Relaxed structures from a DFT study of Ni on Sc's site in ScAl7N8 (Cm)

They can include metastable forms and reference structures, such as a clean host or a free molecule. Learned potentials proposed many of the starting structures, and made any amorphous part.

A periodic cell (Al28N32NiSc3, charge -1, atomic moments summing to 1.8 μB), relaxed in r2SCAN:
64
Lattice="-5.0116 6.3218 5.4805 5.0116 6.3218 -5.4805 -5.0257 6.3218 -5.484" pbc="T T T"
Al 0.023 11.077 -8.241
N -0.63 9.499 -7.427
Al -2.516 9.489 -7.329
Al -2.446 12.643 -7.306
N -0.531 12.643 -7.281
Al -2.516 15.798 -7.329
Al 0 6.321 -5.459
N 1.931 6.322 -5.47
Al -4.988 9.425 -5.459
N -3.034 9.485 -5.47
Sc -0.01 9.476 -5.482
N 2.072 9.465 -5.478
N -2.957 12.643 -5.477
N -3.034 15.801 -5.469
Al -4.988 15.863 -5.46
Al 2.591 7.876 -4.554
N -0.615 7.809 -4.496
N -5.571 7.921 -4.509
Al -2.515 7.866 -4.546
N -5.597 10.945 -4.504
Al -2.467 11.073 -4.531
N -0.58 11.148 -4.484
Al -2.468 14.212 -4.531
N -5.598 14.342 -4.505
N -5.571 17.367 -4.511
Al -4.988 7.888 -2.76
N -3.079 4.729 -2.715
Al 0.026 4.758 -2.742
N 1.939 4.761 -2.734
N -3.079 7.914 -2.715
Al 0.026 7.885 -2.742
N 1.939 7.882 -2.734
Al -4.995 11.038 -2.735
N -3.083 11.052 -2.72
Al 0.03 11.097 -2.703
Al -4.994 14.248 -2.736
N -3.082 14.235 -2.719
N -0.62 6.321 -1.932
N -5.642 9.466 -1.946
N -0.617 12.642 -1.928
Al -2.438 3.16 -1.826
N -0.522 3.164 -1.827
Al -2.507 6.321 -1.842
Al -2.438 9.483 -1.826
N -0.523 9.479 -1.827
Al -7.498 12.643 -1.811
N -5.564 12.644 -1.836
Al -2.481 12.643 -1.817
Al -4.98 6.321 0.041
N -3.017 6.322 0.024
Sc -0.008 6.322 0.008
Sc -5.023 9.489 -0.001
N -2.941 9.5 0.003
N -7.991 12.643 -0.003
Al -2.456 4.711 0.947
Al -2.456 7.932 0.947
Al -7.526 11.098 0.934
Al -2.42 11.088 0.926
N -5.592 7.816 0.998
N -5.626 11.156 0.985
N -3.071 4.747 2.752
Al -4.981 7.867 2.778
N -3.07 7.896 2.752
Ni -4.979 6.323 5.421

A periodic cell (Al28N32NiSc3, charge +1, atomic moments summing to 1.8 μB), relaxed in r2SCAN:
64
Lattice="-5.0116 6.3218 5.4805 5.0116 6.3218 -5.4805 -5.0257 6.3218 -5.484" pbc="T T T"
Al 0.04 11.082 -8.215
N -0.625 9.514 -7.441
Al -2.511 9.497 -7.341
Al -2.452 12.643 -7.308
N -0.532 12.643 -7.289
Al -2.51 15.789 -7.34
N -3.112 6.316 -5.469
Al 0.015 6.322 -5.464
N 1.94 6.322 -5.469
Al -4.97 9.472 -5.488
N -3.026 9.495 -5.477
Sc -0.026 9.487 -5.481
N 2.07 9.46 -5.474
N -2.967 12.643 -5.486
Al -4.966 15.812 -5.49
N -3.025 15.788 -5.478
N -5.529 7.893 -4.565
Al 2.564 7.88 -4.566
N -5.516 17.394 -4.565
N -0.644 7.796 -4.517
Al -2.524 7.913 -4.525
N -5.598 10.936 -4.495
Al -2.471 11.09 -4.53
N -0.582 11.163 -4.458
Al -2.471 14.196 -4.531
N -5.596 14.351 -4.496
Al 0.022 4.768 -2.756
N 1.951 4.762 -2.758
Al 0.024 7.875 -2.756
N 1.95 7.881 -2.758
N -3.078 4.727 -2.714
Al -4.977 7.884 -2.738
N -3.081 7.915 -2.715
Al -4.994 11.039 -2.729
N -3.07 11.067 -2.71
Al 0.043 11.068 -2.699
Al -4.993 14.248 -2.73
N -3.071 14.222 -2.711
N -5.635 9.452 -1.958
N -0.612 6.322 -1.938
Al -7.511 12.642 -1.852
Al -2.439 3.159 -1.822
N -0.52 3.175 -1.833
Al -2.497 6.322 -1.837
Al -2.438 9.485 -1.824
N -0.521 9.468 -1.834
N -5.59 12.644 -1.816
Al -2.502 12.645 -1.805
N -0.561 12.644 -1.811
Al -4.971 6.322 0.045
N -3.011 6.322 0.024
Sc -0.016 6.321 0.009
Sc -5.034 9.476 0
N -2.936 9.508 0.007
Ni -10.014 12.641 -0.003
Al -2.458 4.712 0.947
Al -2.456 7.931 0.947
Al -2.449 11.088 0.914
N -5.594 7.801 1.023
Al -7.534 11.05 0.953
N -5.653 11.166 0.963
N -3.072 4.744 2.758
Al -4.968 7.899 2.781
N -3.071 7.898 2.758

A periodic cell (Al28N32NiSc3, charge +1, atomic moments summing to 3.4 μB), relaxed in r2SCAN:
64
Lattice="-5.0116 6.3218 5.4805 5.0116 6.3218 -5.4805 -5.0257 6.3218 -5.484" pbc="T T T"
Al 0.027 11.083 -8.226
N -0.626 9.513 -7.444
Al -2.513 9.494 -7.339
Al -2.455 12.643 -7.306
N -0.535 12.643 -7.288
Al -2.513 15.793 -7.339
Ni -4.97 6.321 -5.482
N -3.041 6.321 -5.484
Al 0.01 6.321 -5.467
N 1.929 6.322 -5.467
Al -4.972 9.464 -5.486
N -3.025 9.489 -5.475
Sc -0.023 9.491 -5.483
N 2.069 9.463 -5.475
N -2.97 12.643 -5.483
Al -4.972 15.822 -5.486
N -3.025 15.798 -5.475
N -5.555 7.89 -4.57
Al 2.55 7.876 -4.56
N -5.555 17.396 -4.57
N -0.621 7.805 -4.511
Al -2.501 7.898 -4.533
N -5.598 10.933 -4.497
Al -2.473 11.088 -4.527
N -0.583 11.166 -4.455
Al -2.473 14.199 -4.527
N -5.598 14.354 -4.497
Al 0.029 4.765 -2.75
Al 0.029 7.878 -2.751
N -3.085 4.73 -2.725
N 1.948 4.76 -2.747
Al -4.984 7.882 -2.745
N -3.085 7.913 -2.725
N 1.947 7.882 -2.747
Al -4.989 11.039 -2.732
N -3.073 11.061 -2.712
Al 0.043 11.073 -2.695
Al -4.989 14.248 -2.732
N -3.072 14.226 -2.712
N -5.639 9.452 -1.963
N -0.616 6.322 -1.938
Al -2.441 3.16 -1.826
N -0.523 3.172 -1.83
Al -2.502 6.322 -1.843
Al -2.442 9.483 -1.826
N -0.523 9.472 -1.831
Al -7.486 12.643 -1.841
N -5.57 12.643 -1.828
Al -2.514 12.643 -1.801
N -0.588 12.643 -1.801
Al -4.971 6.322 0.043
N -3.011 6.322 0.021
Sc -0.022 6.322 0.009
Sc -5.035 9.474 -0.002
N -2.942 9.502 0.005
Al -2.46 4.714 0.948
Al -2.459 7.929 0.948
Al -7.512 11.066 0.948
Al -2.462 11.089 0.92
N -5.595 7.798 1.025
N -5.632 11.16 0.969
N -3.071 4.749 2.76
Al -4.969 7.891 2.785
N -3.07 7.894 2.76

A periodic cell (Al28N32NiSc3, charge -3), relaxed in r2SCAN:
64
Lattice="-5.0116 6.3218 5.4805 5.0116 6.3218 -5.4805 -5.0257 6.3218 -5.484" pbc="T T T"
Al 0.008 11.088 -8.264
N -0.634 9.514 -7.407
Al -2.511 9.502 -7.325
Al -2.437 12.652 -7.291
N -0.527 12.653 -7.262
N 1.844 6.331 -5.451
Al -4.986 9.377 -5.459
N -3.019 9.507 -5.458
Sc -0.013 9.503 -5.457
N 2.058 9.468 -5.488
Sc -5.027 12.654 -5.473
N -2.946 12.652 -5.46
N -3.017 15.797 -5.458
Al -4.984 15.934 -5.461
N -2.765 6.332 -5.395
Al -0.106 6.331 -5.447
Al 2.601 7.863 -4.566
Al -2.503 7.895 -4.522
N -0.597 7.851 -4.459
N -5.604 7.951 -4.498
N -5.594 10.953 -4.525
Al -2.458 11.087 -4.503
Al -2.458 14.217 -4.503
N -5.594 14.356 -4.526
N -5.606 17.359 -4.497
N -0.572 11.164 -4.436
Al -5.004 7.895 -2.784
N -3.088 4.731 -2.7
Al 0.034 4.756 -2.723
N 1.94 4.78 -2.713
N -3.089 7.93 -2.699
Al 0.034 7.903 -2.722
N 1.94 7.881 -2.713
Al -5.042 11.045 -2.739
N -3.139 11.044 -2.723
Al -5.042 14.261 -2.74
N -3.139 14.261 -2.724
Al 0.051 11.156 -2.582
N -0.812 12.653 -1.968
N -0.627 6.329 -1.931
N -5.645 9.47 -1.927
N -5.602 12.653 -1.855
Al -2.449 3.157 -1.822
N -0.535 3.181 -1.817
Al -2.515 6.331 -1.845
Al -7.521 9.481 -1.846
Al -2.449 9.504 -1.822
N -0.536 9.477 -1.818
Al -7.614 12.652 -1.768
Al -2.6 12.653 -1.795
N -3.019 6.331 0.02
Sc -5.025 9.479 0.023
N -2.954 9.516 -0.007
Al -4.983 6.329 0.076
Al -2.447 4.705 0.928
Al -2.447 7.957 0.93
Al -2.413 11.121 0.915
N -5.584 7.817 1.043
Al -7.516 11.089 0.957
N -5.609 11.131 1.021
N -3.038 4.72 2.712
N -3.041 7.94 2.714
Al -4.963 7.826 2.893
Ni -4.635 6.313 5.024

A periodic cell (Al28N32NiSc3, charge -3, atomic moments summing to 1.5 μB), relaxed in r2SCAN:
64
Lattice="-5.0116 6.3218 5.4805 5.0116 6.3218 -5.4805 -5.0257 6.3218 -5.484" pbc="T T T"
Al 0.016 11.06 -8.28
N -0.612 9.451 -7.465
Al -2.494 9.474 -7.345
Al -2.428 12.642 -7.318
N -0.516 12.639 -7.295
N -2.909 6.322 -5.457
N 1.91 6.322 -5.467
Al -4.987 9.362 -5.479
N -3.013 9.488 -5.472
Sc -0.039 9.453 -5.509
N 2.028 9.454 -5.485
N -2.882 12.642 -5.508
N -3.025 15.797 -5.464
Al -5 15.889 -5.458
Al -0.026 6.321 -5.43
Sc -4.994 12.63 -5.327
Al 2.579 7.877 -4.551
N -0.603 7.817 -4.458
Al -2.508 7.863 -4.54
N -5.613 7.956 -4.461
N -5.659 10.863 -4.537
Al -2.467 11.086 -4.527
N -0.574 11.133 -4.498
Al -2.461 14.193 -4.519
N -5.659 14.398 -4.539
N -5.587 17.355 -4.527
Al -4.99 7.909 -2.755
Al -4.976 11.13 -2.811
Al -4.971 14.141 -2.814
N -3.081 4.733 -2.708
Al 0.033 4.77 -2.712
N 1.95 4.757 -2.736
N -3.077 7.908 -2.706
Al 0.03 7.872 -2.706
N 1.942 7.887 -2.721
N -3.061 11.017 -2.714
Al 0.016 11.079 -2.705
N -3.053 14.251 -2.706
N -5.626 9.512 -1.952
N -0.671 12.599 -1.978
N -0.606 6.32 -1.899
Al -2.442 3.168 -1.817
N -0.534 3.178 -1.836
Al -2.486 6.317 -1.828
Al -7.508 9.488 -1.848
Al -2.437 9.471 -1.815
N -0.522 9.471 -1.825
Al -7.511 12.648 -1.78
N -5.595 12.639 -1.77
Al -2.506 12.628 -1.823
Al -4.998 6.319 0.041
N -3.041 6.315 0.024
Sc -5.043 9.504 0.004
N -2.975 9.505 -0.006
Al -2.48 4.694 0.941
Al -2.481 7.938 0.935
Al -7.528 11.1 0.944
Al -2.397 11.091 0.91
N -5.579 7.817 1.011
N -5.624 11.153 1.021
N -3.072 7.891 2.744
N -3.086 4.748 2.758
Al -4.983 7.847 2.839
Ni -4.881 6.571 5.263

A periodic cell (Al28N32NiSc3, charge -2, atomic moments summing to 1 μB), relaxed in r2SCAN:
64
Lattice="-5.0116 6.3218 5.4805 5.0116 6.3218 -5.4805 -5.0257 6.3218 -5.484" pbc="T T T"
Al 0.014 11.084 -8.221
N -0.636 9.503 -7.394
Al -2.519 9.5 -7.313
Al -2.446 12.655 -7.297
N -0.534 12.657 -7.263
N -2.899 6.329 -5.481
Al -0.033 6.331 -5.456
N 1.901 6.332 -5.462
N -3.039 9.504 -5.457
Sc -0.014 9.491 -5.452
N 2.062 9.481 -5.48
Sc -5.031 12.666 -5.476
N -2.952 12.653 -5.466
N -3.019 15.8 -5.466
Al -4.98 15.92 -5.467
Al -5.002 9.417 -5.447
Al 2.612 7.882 -4.56
N -0.623 7.821 -4.483
Al -2.531 7.875 -4.546
N -5.589 7.95 -4.516
N -5.596 10.972 -4.513
Al -2.461 11.086 -4.514
Al -2.465 14.222 -4.52
N -5.596 14.359 -4.511
N -0.575 11.163 -4.449
N -5.608 17.327 -4.45
Al -5.006 7.896 -2.789
N -3.086 4.741 -2.712
Al 0.021 4.769 -2.733
N 1.93 4.773 -2.715
N -3.093 7.926 -2.712
Al 0.021 7.892 -2.738
N 1.933 7.888 -2.727
Al -5.002 11.052 -2.741
N -3.093 11.065 -2.711
Al -5.007 14.268 -2.737
N -3.1 14.257 -2.719
Al 0.035 11.13 -2.627
N -0.632 6.332 -1.93
Al -7.525 9.486 -1.85
N -5.642 9.482 -1.944
N -0.661 12.693 -1.945
Al -2.445 3.173 -1.822
N -0.531 3.187 -1.821
Al -2.517 6.336 -1.842
Al -2.448 9.492 -1.823
N -0.539 9.472 -1.828
Al -7.506 12.65 -1.803
N -5.563 12.657 -1.847
Al -2.5 12.667 -1.802
Ni 0.139 12.402 -0.173
N -3.021 6.336 0.027
Sc -5.029 9.498 0
N -2.953 9.512 0.004
Al -4.984 6.332 0.063
Al -2.454 4.721 0.944
Al -2.453 7.951 0.948
Al -7.531 11.109 0.93
Al -2.43 11.104 0.937
N -5.59 7.832 1.007
N -5.621 11.155 0.998
N -3.061 4.755 2.744
Al -4.987 7.889 2.799
N -3.072 7.911 2.755

A periodic cell (Al28N32NiSc3, atomic moments summing to 2.6 μB), relaxed in r2SCAN:
64
Lattice="-5.0116 6.3218 5.4805 5.0116 6.3218 -5.4805 -5.0257 6.3218 -5.484" pbc="T T T"
Al 0.027 11.08 -8.239
N -0.626 9.509 -7.439
Al -2.512 9.494 -7.335
Al -2.452 12.643 -7.308
N -0.533 12.643 -7.287
Al -2.513 15.793 -7.335
Al 0.006 6.321 -5.463
N 1.928 6.321 -5.468
Al -4.979 9.448 -5.475
N -3.029 9.491 -5.473
Sc -0.02 9.491 -5.481
N 2.065 9.467 -5.478
N -2.964 12.643 -5.481
Al -4.979 15.839 -5.475
N -3.029 15.796 -5.473
N -5.57 7.902 -4.55
Al 2.565 7.878 -4.561
N -5.57 17.384 -4.55
N -0.619 7.809 -4.509
Al -2.507 7.886 -4.545
N -5.598 10.938 -4.5
Al -2.472 11.082 -4.528
N -0.584 11.165 -4.457
Al -2.472 14.204 -4.529
N -5.598 14.349 -4.5
Al -4.985 7.885 -2.758
Al 0.026 7.88 -2.75
N -3.082 4.729 -2.725
Al 0.026 4.763 -2.75
N 1.943 4.76 -2.743
N -3.082 7.914 -2.725
N 1.942 7.882 -2.743
Al -4.99 11.038 -2.733
N -3.075 11.059 -2.714
Al 0.04 11.081 -2.69
Al -4.99 14.248 -2.733
N -3.074 14.228 -2.714
N -5.638 9.456 -1.958
N -0.619 6.322 -1.937
Al -2.44 3.162 -1.826
N -0.522 3.17 -1.828
Al -2.506 6.321 -1.845
Al -2.441 9.481 -1.826
N -0.523 9.473 -1.828
Al -7.488 12.643 -1.831
N -5.567 12.643 -1.832
Al -2.498 12.643 -1.802
N -0.589 12.643 -1.83
Al -4.975 6.322 0.043
N -3.014 6.322 0.021
Sc -0.015 6.322 0.007
Sc -5.032 9.473 -0.001
N -2.947 9.498 0.002
Ni -9.979 12.643 -0.005
N -8.027 12.643 -0.009
Al -2.458 4.712 0.947
Al -2.458 7.931 0.947
Al -7.518 11.079 0.935
Al -2.446 11.086 0.919
N -5.595 7.8 1.024
N -5.63 11.156 0.972
N -3.069 4.748 2.757
Al -4.971 7.883 2.791
N -3.069 7.895 2.757

A periodic cell (Al28N32NiSc3, charge +2, atomic moments summing to 0.9 μB), relaxed in r2SCAN:
64
Lattice="-5.0116 6.3218 5.4805 5.0116 6.3218 -5.4805 -5.0257 6.3218 -5.484" pbc="T T T"
Al 0.044 11.096 -8.189
N -0.623 9.52 -7.45
Al -2.51 9.5 -7.344
Al -2.461 12.643 -7.296
N -0.536 12.643 -7.27
Al -2.51 15.786 -7.345
Al 0.005 6.321 -5.471
N 1.924 6.321 -5.474
N 2.072 9.448 -5.471
Al -4.954 9.461 -5.506
N -3.022 9.489 -5.477
Sc -0.03 9.493 -5.484
N -2.979 12.643 -5.477
Al -4.954 15.825 -5.506
N -3.022 15.798 -5.477
N -5.532 7.816 -4.56
Al 2.525 7.865 -4.559
N -5.53 17.47 -4.557
N -0.642 7.797 -4.52
Al -2.515 7.918 -4.519
N -5.591 10.904 -4.5
Al -2.473 11.091 -4.529
N -0.581 11.167 -4.452
Al -2.473 14.195 -4.529
N -5.591 14.382 -4.5
Al 0.019 4.771 -2.752
N 1.945 4.765 -2.752
Al 0.019 7.872 -2.752
N 1.945 7.878 -2.753
N -3.078 4.73 -2.713
Al -4.967 7.867 -2.71
N -3.078 7.913 -2.714
Al -4.987 11.031 -2.735
N -3.066 11.066 -2.709
Al 0.058 11.051 -2.711
N -3.066 14.221 -2.709
Al -4.987 14.255 -2.735
N -5.635 9.444 -1.97
N -0.609 6.322 -1.929
Al -7.5 12.644 -1.879
Al -2.439 3.156 -1.821
N -0.521 3.169 -1.833
Al -2.491 6.322 -1.832
Al -2.439 9.487 -1.822
N -0.521 9.475 -1.833
N -5.585 12.643 -1.828
Al -2.523 12.644 -1.803
N -0.547 12.645 -1.789
N -3 6.322 0.029
Sc -0.025 6.321 0.019
Sc -5.042 9.473 -0.005
N -2.939 9.517 0.009
Ni -10.007 12.641 -0.028
N -8.137 12.643 -0.011
Al -4.961 6.322 0.052
Al -2.453 4.703 0.942
Al -2.453 7.94 0.942
Al -2.487 11.099 0.922
N -5.592 7.799 1.028
Al -7.527 11.047 0.962
N -5.653 11.167 0.961
N -3.066 4.741 2.752
Al -4.954 7.915 2.769
N -3.066 7.902 2.752

A periodic cell (Al28N32NiSc3, charge -2, atomic moments summing to 1 μB), relaxed in r2SCAN:
64
Lattice="-5.0116 6.3218 5.4805 5.0116 6.3218 -5.4805 -5.0257 6.3218 -5.484" pbc="T T T"
Al 0.014 11.074 -8.255
N -0.632 9.492 -7.418
Al -2.514 9.485 -7.326
Al -2.444 12.643 -7.304
N -0.533 12.643 -7.279
Al -0.02 6.321 -5.459
N 1.916 6.322 -5.47
Al -4.994 9.396 -5.458
N -3.032 9.488 -5.467
Sc -0.012 9.479 -5.474
N 2.062 9.472 -5.484
N -2.952 12.643 -5.473
N -3.032 15.799 -5.467
Al -4.994 15.89 -5.457
Al -2.508 7.864 -4.556
Al 2.594 7.877 -4.555
N -0.601 7.817 -4.484
N -5.606 7.964 -4.487
N -5.6 10.952 -4.511
Al -2.466 11.072 -4.528
N -0.582 11.149 -4.476
Al -2.466 14.214 -4.528
N -5.6 14.334 -4.511
N -5.605 17.324 -4.489
Al -4.997 7.891 -2.774
N -3.083 4.73 -2.722
Al 0.026 4.755 -2.735
N 1.936 4.761 -2.722
N -3.083 7.913 -2.721
Al 0.026 7.887 -2.735
N 1.936 7.883 -2.722
Al -4.997 11.037 -2.742
N -3.09 11.043 -2.724
Al 0.028 11.107 -2.669
Al -4.998 14.25 -2.742
N -3.09 14.243 -2.724
N -0.658 12.642 -1.964
N -0.629 6.321 -1.936
N -5.642 9.473 -1.937
N -5.55 12.643 -1.851
Al -2.443 3.163 -1.828
N -0.531 3.17 -1.826
Al -2.514 6.321 -1.848
Al -7.525 9.48 -1.845
Al -2.442 9.48 -1.827
N -0.53 9.472 -1.826
Al -7.492 12.643 -1.805
Al -2.493 12.643 -1.816
Ni -9.9 12.648 -0.128
Al -4.986 6.321 0.049
N -3.024 6.322 0.019
Sc -0.005 6.321 0.005
Sc -5.024 9.485 0.007
N -2.949 9.493 -0.004
N -7.88 12.643 -0.008
Al -2.457 4.71 0.943
Al -2.457 7.932 0.943
Al -7.519 11.101 0.924
Al -2.417 11.088 0.925
N -5.593 7.815 1.005
N -5.612 11.148 0.996
N -3.067 4.747 2.748
N -3.066 7.895 2.748
Al -4.984 7.857 2.813

A periodic cell (Al28N32NiSc3, charge -3), relaxed in r2SCAN:
64
Lattice="-5.0116 6.3218 5.4805 5.0116 6.3218 -5.4805 -5.0257 6.3218 -5.484" pbc="T T T"
Al 0.027 11.105 -8.296
N -0.618 9.505 -7.458
Al -2.496 9.506 -7.346
N -0.532 12.646 -7.268
Al -2.444 12.656 -7.304
Al -0.104 6.316 -5.473
N 1.85 6.323 -5.476
Al -4.945 9.31 -5.476
Sc -0.097 9.492 -5.482
N 1.981 9.489 -5.5
N -2.962 9.551 -5.483
Sc -5.027 12.623 -5.481
N -2.949 12.661 -5.469
N -3.032 15.781 -5.467
Al -4.99 15.893 -5.454
Ni -4.618 6.762 -5.324
Al -2.613 7.829 -4.588
Al 2.469 7.885 -4.561
N -0.643 7.819 -4.481
N -5.779 8.023 -4.45
N -5.59 10.921 -4.532
Al -2.448 11.104 -4.517
N -0.569 11.181 -4.457
Al -2.448 14.213 -4.516
N -5.589 14.33 -4.528
N -5.582 17.36 -4.531
Al -4.982 7.863 -2.822
Al -4.988 11.026 -2.761
Al -4.979 14.255 -2.759
N -3.07 4.736 -2.724
Al 0.037 4.754 -2.738
N 1.947 4.779 -2.734
N -3.062 7.941 -2.683
Al -0.008 7.897 -2.737
N 1.891 7.886 -2.705
N -3.08 11.058 -2.719
Al 0.029 11.135 -2.659
N -3.075 14.248 -2.717
Al -2.51 6.332 -1.851
N -0.628 6.318 -1.936
N -5.635 9.467 -1.94
Al -7.472 12.634 -1.858
N -5.538 12.645 -1.9
N -0.633 12.64 -1.877
Al -2.45 3.172 -1.816
N -0.536 3.184 -1.826
Al -7.52 9.474 -1.848
Al -2.428 9.5 -1.821
N -0.52 9.495 -1.822
Al -2.464 12.652 -1.783
N -7.747 12.558 -0.075
N -3.011 6.326 0.019
Sc -5 9.473 0.004
N -2.929 9.511 0.001
Al -4.972 6.334 0.055
Al -2.455 4.691 0.926
Al -2.444 7.943 0.934
Al -7.504 11.069 0.925
Al -2.393 11.126 0.901
N -5.574 7.818 1.032
N -5.6 11.117 1.002
N -3.066 4.736 2.729
N -3.048 7.908 2.734
Al -4.969 7.846 2.872

A periodic cell (Al28N32NiSc3, charge -3), relaxed in r2SCAN:
64
Lattice="-5.0116 6.3218 5.4805 5.0116 6.3218 -5.4805 -5.0257 6.3218 -5.484" pbc="T T T"
Al 0.012 11.068 -8.25
N -0.625 9.481 -7.388
Al -2.505 9.469 -7.301
Al -2.433 12.62 -7.276
N -0.522 12.626 -7.242
N 2.08 9.445 -5.469
Sc -5.02 12.647 -5.456
N -2.979 15.744 -5.45
Al -4.954 15.953 -5.461
Al -0.107 6.307 -5.44
N 1.853 6.305 -5.442
N -2.687 6.354 -5.447
Al -4.985 9.371 -5.431
N -3.019 9.485 -5.439
Sc 0.009 9.482 -5.442
N -2.939 12.616 -5.443
Al 2.623 7.831 -4.555
N -5.58 7.921 -4.496
Al -2.478 7.884 -4.511
N -5.578 10.94 -4.507
Al -2.441 11.058 -4.485
Al -2.446 14.178 -4.492
N -5.584 14.353 -4.509
N -5.672 17.31 -4.452
N -0.574 7.834 -4.445
N -0.555 11.137 -4.41
Al -4.988 7.86 -2.78
N -3.081 4.704 -2.689
Al 0.026 4.727 -2.71
N 1.929 4.744 -2.688
N -3.074 7.898 -2.691
Al 0.048 7.87 -2.709
N 1.956 7.851 -2.704
Al -4.999 11.02 -2.729
N -3.095 11.021 -2.696
Al -5.005 14.241 -2.732
N -3.099 14.224 -2.702
Al 0.064 11.111 -2.552
N -0.621 6.301 -1.914
N -5.626 9.445 -1.932
N -5.559 12.628 -1.864
N -0.706 12.637 -1.89
Al -2.435 3.134 -1.809
N -0.522 3.143 -1.799
Al -2.506 6.301 -1.831
N -0.533 9.434 -1.805
Al -7.504 9.452 -1.836
Al -2.443 9.463 -1.796
Al -7.532 12.621 -1.782
Al -2.519 12.623 -1.765
Ni -9.621 12.311 -0.189
N -3.004 6.305 0.04
Sc -5.055 9.455 0.031
N -2.981 9.475 0.013
Al -4.967 6.297 0.089
Al -2.432 4.684 0.947
Al -7.56 11.093 0.934
Al -2.462 11.082 0.939
Al -2.443 7.934 0.958
N -5.619 11.11 1.033
N -5.576 7.778 1.051
N -3.028 4.706 2.735
N -3.06 7.889 2.758
Al -4.978 7.812 2.867

A periodic cell (Al56N64NiSc7, charge -1, atomic moments summing to 1.8 μB), relaxed in r2SCAN:
128
Lattice="-10.0372 -6.3218 -0.0035 10.0372 -6.3218 0.0035 0.0141 -6.3218 10.9645" pbc="T T T"
N -2.951 -9.496 0.002
Al 0.032 -9.539 0.031
N 1.985 -9.485 0.017
Sc 5.011 -9.479 0.008
N -7.98 -6.322 0.001
Al -4.995 -6.322 0.031
N -3.03 -6.322 0.019
Sc -0.02 -6.321 0.007
N 2.05 -6.322 0.001
Al 5.037 -6.322 0.032
N 6.96 -6.321 0.014
N 1.985 -3.159 0.016
Sc 5.011 -3.164 0.009
N -2.951 -3.147 0.002
Al 0.032 -3.104 0.029
Al -2.422 -11.086 0.928
Al 2.52 -11.101 0.937
Al -7.518 -7.865 0.933
Al -2.463 -7.929 0.942
Al 2.538 -7.894 0.943
Al 7.615 -7.88 0.93
Al -2.464 -4.714 0.942
Al 2.538 -4.75 0.943
N -0.553 -11.029 0.975
N -0.581 -8.016 0.984
N -5.608 -7.81 0.988
N 4.417 -7.808 0.994
N -5.608 -4.833 0.988
N 4.417 -4.835 0.994
N -0.581 -4.627 0.984
N -0.553 -1.612 0.97
N -3.079 -11.083 2.749
Al 0.038 -11.076 2.715
Al -10 -7.889 2.709
Al -4.989 -7.883 2.743
Al 0.029 -7.932 2.745
Al 5.052 -7.881 2.745
Al -4.989 -4.76 2.743
Al 5.052 -4.763 2.745
Al 0.029 -4.71 2.745
N 1.95 -11.05 2.766
N -8.088 -7.915 2.762
N -3.076 -7.891 2.756
N 1.937 -7.919 2.758
N 6.959 -7.883 2.752
N -3.076 -4.753 2.756
N 1.936 -4.725 2.758
N -0.621 -9.498 3.539
N 4.388 -6.322 3.547
N -0.622 -3.144 3.537
Al 2.511 -12.644 3.643
Al -2.503 -9.493 3.634
Al 7.534 -9.473 3.636
N -5.638 -6.322 3.55
Al 2.503 -6.322 3.639
Al -2.431 -12.644 3.654
N -0.52 -12.644 3.678
Al -7.456 -9.479 3.653
N -5.534 -9.483 3.662
Al 2.582 -9.487 3.657
N 4.503 -9.482 3.666
Al -2.435 -6.322 3.657
N -0.518 -6.321 3.658
N -2.952 -12.644 5.482
Al 0.038 -12.644 5.512
N 1.995 -12.644 5.507
Sc 5.023 -12.644 5.485
N -7.964 -9.483 5.48
Al -4.977 -9.485 5.51
N -3.023 -9.483 5.497
Sc -0.001 -9.486 5.476
N 2.074 -9.483 5.483
Al 5.061 -9.481 5.514
N 7.015 -9.483 5.501
Sc 10.035 -9.481 5.478
N -2.942 -6.322 5.484
Al 0.04 -6.322 5.516
N 1.996 -6.322 5.498
Sc 5.014 -6.322 5.481
Al -2.46 -14.209 6.43
Al 2.559 -14.241 6.433
Al -2.46 -11.079 6.43
Al 7.588 -11.079 6.439
Al -7.481 -11.048 6.431
Al 2.559 -11.046 6.433
Al -2.449 -7.887 6.435
Al 2.556 -7.917 6.434
N -0.577 -14.131 6.476
N -0.577 -11.157 6.476
N -5.594 -10.969 6.472
N 4.445 -10.968 6.475
N -5.593 -7.997 6.472
N 4.444 -7.996 6.475
N -0.567 -7.813 6.475
N -0.567 -4.831 6.475
Al -4.987 -14.24 8.236
N -3.074 -14.24 8.241
Al 0.034 -14.212 8.238
N 1.944 -14.21 8.242
N -8.084 -11.075 8.235
Al 0.034 -11.076 8.238
N 1.944 -11.078 8.242
N 6.967 -11.054 8.245
Al -4.987 -11.047 8.236
N -3.074 -11.048 8.241
Al 5.061 -11.047 8.239
Al -4.977 -7.919 8.235
N -3.071 -7.913 8.241
N 1.954 -7.892 8.238
Al -9.995 -11.101 8.257
Al 0.042 -7.867 8.26
N -0.621 -12.644 9.032
N -5.637 -9.481 9.03
N 4.401 -9.485 9.034
N -0.603 -6.324 9.042
Al -2.426 -15.812 9.144
N -0.514 -15.804 9.144
Al 2.513 -15.809 9.13
N -5.537 -12.644 9.148
Al -2.506 -12.644 9.126
Al 2.582 -12.644 9.144
N 4.494 -12.644 9.144
Al -2.426 -9.476 9.143
N -0.514 -9.485 9.143
Al 2.513 -9.48 9.13
Al -7.479 -12.644 9.165
Al 7.572 -12.644 9.154
Ni 0.042 -6.319 10.917
